Relaxed structures: R-3m RbLaO2(10-14) on F-43m GaAs(110)

3 cells of RbLaO2(10-14) on 4 of GaAs(110), with [20-2-1] along [1-10]; the film is strained by +2.6% and +1.2% in the plane and −1.3% along its normal. The learned potential PET-MAD placed the film on the substrate, for up to three pairs of terminations. DFT then relaxed up to 6 Å on each side of the interface, with the rest of the substrate held and the rest of the film rigid, and the same atoms of each slab alone.

The interface (48 As, 48 Ga, 21 La, 42 O and 21 Rb atoms), relaxed in r2SCAN+rVV10:
180
Lattice="7.9899 0 0 0 11.2994 0 0 0 56" pbc="T T F"
As 3.987 1.229 7.253
As 7.982 1.229 7.253
As 3.987 6.878 7.253
As 7.982 6.878 7.253
Ga 1.99 2.421 7.922
Ga 5.985 2.421 7.922
Ga 1.99 8.071 7.922
Ga 5.985 8.071 7.922
Ga 3.994 0.015 9.407
Ga 7.989 0.015 9.407
Ga 3.994 5.665 9.407
Ga 7.989 5.665 9.407
As 1.995 4.246 9.507
As 5.99 4.246 9.507
As 1.995 9.896 9.507
As 5.99 9.896 9.507
As 3.994 1.387 11.472
As 7.989 1.387 11.472
Ga 1.997 2.811 11.504
Ga 5.992 2.811 11.504
As 3.994 7.037 11.472
As 7.989 7.037 11.472
Ga 1.997 8.46 11.504
Ga 5.992 8.46 11.504
Ga 0 0 13.486
Ga 3.995 0 13.486
As 1.998 4.237 13.486
As 5.992 4.237 13.486
Ga 0 5.65 13.486
Ga 3.995 5.65 13.486
As 1.998 9.887 13.486
As 5.992 9.887 13.486
As 0 1.412 15.483
As 3.995 1.412 15.483
Ga 1.998 2.825 15.483
Ga 5.992 2.825 15.483
As 0 7.062 15.483
As 3.995 7.062 15.483
Ga 1.998 8.475 15.483
Ga 5.992 8.475 15.483
Ga 0 0 17.481
Ga 3.995 0 17.481
As 1.998 4.237 17.481
As 5.992 4.237 17.481
Ga 0 5.65 17.481
Ga 3.995 5.65 17.481
As 1.998 9.887 17.481
As 5.992 9.887 17.481
As 0 1.412 19.478
As 3.995 1.412 19.478
Ga 1.998 2.825 19.478
Ga 5.992 2.825 19.478
As 0 7.062 19.478
As 3.995 7.062 19.478
Ga 1.998 8.475 19.478
Ga 5.992 8.475 19.478
Ga 0 0 21.476
Ga 3.995 0 21.476
As 1.998 4.237 21.476
As 5.992 4.237 21.476
Ga 0 5.65 21.476
Ga 3.995 5.65 21.476
As 1.998 9.887 21.476
As 5.992 9.887 21.476
As 0 1.412 23.473
As 3.995 1.412 23.473
Ga 1.998 2.825 23.473
Ga 5.992 2.825 23.473
As 0 7.062 23.473
As 3.995 7.062 23.473
Ga 1.998 8.475 23.473
Ga 5.992 8.475 23.473
Ga 3.988 5.609 25.429
Ga 7.988 5.616 25.429
Ga 3.999 0.007 25.472
Ga 7.989 0.05 25.549
As 1.988 4.195 25.486
As 5.994 4.201 25.491
As 1.987 9.909 25.456
As 6.006 9.905 25.458
As 0.004 7.088 27.395
As 3.994 7.108 27.364
As 3.998 1.436 27.499
Ga 1.942 2.784 27.514
Ga 6.056 2.795 27.526
Ga 1.985 8.523 27.466
Ga 6.003 8.501 27.458
As 7.986 1.316 27.688
Ga 4.016 5.304 28.922
Ga 0.01 5.299 28.983
Ga 3.959 10.861 29.04
As 2.024 4.128 29.601
As 1.965 9.668 29.585
As 5.942 9.656 29.561
As 5.992 4.12 29.652
Ga 7.946 11.095 29.819
O 7.866 0.331 31.57
Rb 2.368 2.01 32.306
La 6.33 2.089 32.62
Rb 2.45 5.812 32.572
Rb 2.572 9.404 32.72
La 6.396 9.39 32.714
O 7.861 3.83 32.773
La 6.483 5.724 32.779
O 7.901 7.62 32.752
O 4.88 0.068 32.957
O 4.787 3.86 32.972
O 4.86 7.657 32.991
O 6.231 1.948 35.001
O 6.195 5.727 35.111
O 6.263 9.527 35.068
Rb 0.669 0.123 35.339
La 4.619 0.101 35.304
La 4.564 3.843 35.323
Rb 0.609 3.834 35.371
Rb 0.623 7.59 35.4
La 4.615 7.612 35.375
O 2.991 1.949 35.559
O 3.027 5.752 35.563
O 3.015 9.502 35.566
O 4.393 0.077 37.782
O 4.393 3.843 37.782
O 4.393 7.61 37.782
La 2.792 1.972 38.004
Rb 6.783 1.976 38.006
La 2.792 5.738 38.004
Rb 6.783 5.742 38.006
La 2.792 9.504 38.004
Rb 6.783 9.509 38.006
O 1.184 0.101 38.226
O 1.184 3.867 38.226
O 1.184 7.634 38.226
O 2.566 1.96 40.435
O 2.566 5.726 40.435
O 2.566 9.493 40.435
La 0.965 0.088 40.657
Rb 4.956 0.093 40.659
La 0.965 3.855 40.657
Rb 4.956 3.859 40.659
La 0.965 7.621 40.657
Rb 4.956 7.626 40.659
O 7.347 1.984 40.879
O 7.347 5.75 40.879
O 7.347 9.517 40.879
O 0.739 0.077 43.088
O 0.739 3.843 43.088
O 0.739 7.61 43.088
Rb 3.129 1.976 43.312
La 7.128 1.972 43.31
Rb 3.129 5.742 43.312
La 7.128 5.738 43.31
Rb 3.129 9.509 43.312
La 7.128 9.504 43.31
O 5.52 0.101 43.532
O 5.52 3.867 43.532
O 5.52 7.634 43.532
O 6.924 1.976 45.753
O 6.924 5.743 45.753
O 6.924 9.509 45.753
Rb 1.275 0.094 45.928
Rb 1.275 3.861 45.928
Rb 1.275 7.627 45.928
La 5.349 0.093 45.996
La 5.349 3.859 45.996
La 5.349 7.626 45.996
O 3.716 1.979 46.195
O 3.716 5.745 46.195
O 3.716 9.512 46.195
O 5.086 0.09 48.346
O 5.086 3.857 48.346
O 5.086 7.623 48.346
La 3.406 1.98 48.505
La 3.406 5.747 48.505
La 3.406 9.513 48.505
O 1.963 0.087 48.611
O 1.963 3.853 48.611
O 1.963 7.62 48.611
Rb 7.46 1.974 48.786
Rb 7.46 5.74 48.786
Rb 7.46 9.507 48.786

The strained slab of R-3m RbLaO2(10-14) alone (21 La, 42 O and 21 Rb atoms), relaxed in r2SCAN+rVV10:
84
Lattice="7.9899 0 0 0 11.2994 0 0 0 30.24" pbc="T T F"
Rb 2.483 1.953 7.033
Rb 2.483 5.719 7.033
Rb 2.483 9.486 7.033
O 7.978 0.07 7.155
O 7.978 3.836 7.155
O 7.978 7.603 7.155
La 6.529 1.953 7.266
La 6.529 5.72 7.266
La 6.529 9.486 7.266
O 4.869 0.068 7.414
O 4.869 3.835 7.414
O 4.869 7.601 7.414
O 6.239 1.952 9.568
O 6.239 5.719 9.568
O 6.239 9.486 9.568
Rb 0.657 0.071 9.848
La 4.599 0.069 9.785
Rb 0.657 3.837 9.848
La 4.599 3.835 9.785
Rb 0.657 7.603 9.848
La 4.599 7.602 9.785
O 3.029 1.952 10.008
O 3.029 5.718 10.008
O 3.029 9.485 10.008
O 4.414 0.06 12.243
O 4.414 3.826 12.243
O 4.414 7.593 12.243
La 2.812 1.954 12.465
Rb 6.804 1.959 12.467
La 2.812 5.721 12.465
Rb 6.804 5.725 12.467
La 2.812 9.487 12.465
Rb 6.804 9.492 12.467
O 1.204 0.084 12.686
O 1.204 3.85 12.686
O 1.204 7.617 12.686
O 2.587 1.943 14.896
O 2.587 5.709 14.896
O 2.587 9.476 14.896
La 0.985 0.071 15.118
Rb 4.977 0.076 15.12
La 0.985 3.838 15.118
Rb 4.977 3.842 15.12
La 0.985 7.604 15.118
Rb 4.977 7.608 15.12
O 7.367 1.967 15.34
O 7.367 5.733 15.34
O 7.367 9.5 15.34
O 0.76 0.06 17.549
O 0.76 3.826 17.549
O 0.76 7.593 17.549
Rb 3.15 1.959 17.773
La 7.148 1.954 17.771
Rb 3.15 5.725 17.773
La 7.148 5.721 17.771
Rb 3.15 9.492 17.773
La 7.148 9.487 17.771
O 5.54 0.084 17.993
O 5.54 3.85 17.993
O 5.54 7.617 17.993
O 6.944 1.959 20.213
O 6.944 5.726 20.213
O 6.944 9.492 20.213
Rb 1.295 0.077 20.388
Rb 1.295 3.843 20.388
Rb 1.295 7.61 20.388
La 5.369 0.076 20.457
La 5.369 3.842 20.457
La 5.369 7.609 20.457
O 3.736 1.962 20.656
O 3.736 5.728 20.656
O 3.736 9.495 20.656
O 5.106 0.073 22.806
O 5.106 3.84 22.806
O 5.106 7.606 22.806
La 3.426 1.963 22.966
La 3.426 5.73 22.966
La 3.426 9.496 22.966
O 1.983 0.07 23.072
O 1.983 3.836 23.072
O 1.983 7.603 23.072
Rb 7.481 1.957 23.247
Rb 7.481 5.723 23.247
Rb 7.481 9.49 23.247
